Relaxed surfaces of Mo2B2Ga (I-4m2)

Miller indices refer to the conventional cell with roughly a = 3.1 Å, c = 23.2 Å. A slab's termination, or an adsorbate's site, needn't be the most stable one. Unless it was free, the lattice is the bulk crystal's, which may come from another functional.

A (001) slab with H added as an adsorbate (B16Ga8HMo16), relaxed in RPBE with the first 20 atoms held:
41
Lattice="6.3618 0 0 0 6.3618 0 0 0 24.4627" pbc="T T F"
Ga 0 0 5.911
Ga 3.181 0 5.911
Ga 0 3.181 5.911
Ga 3.181 3.181 5.911
Mo 1.59 1.59 7.678
Mo 4.771 1.59 7.678
Mo 1.59 4.771 7.678
Mo 4.771 4.771 7.678
B 0 0 8.368
B 3.181 0 8.368
B 0 3.181 8.368
B 3.181 3.181 8.368
B 1.59 0 9.364
B 4.771 0 9.364
B 1.59 3.181 9.364
B 4.771 3.181 9.364
Mo 0 1.59 10.105
Mo 3.181 1.59 10.105
Mo 0 4.771 10.105
Mo 3.181 4.771 10.105
Mo 1.592 0 11.855
Mo 4.77 0 11.855
Mo 1.594 3.181 11.863
Mo 4.768 3.181 11.863
B 0 1.588 12.598
B 3.181 1.593 12.603
B 0 4.774 12.598
B 3.181 4.769 12.603
B 0 0 13.584
B 3.181 0 13.575
B 0 3.181 13.59
B 3.181 3.181 13.605
Mo 1.58 1.575 14.293
Mo 4.782 1.575 14.293
Mo 1.58 4.787 14.293
Mo 4.782 4.787 14.293
Ga 3.181 0 15.95
Ga 0 3.181 15.985
Ga 0 0 16.128
Ga 3.181 3.181 16.115
H 0 0 17.695
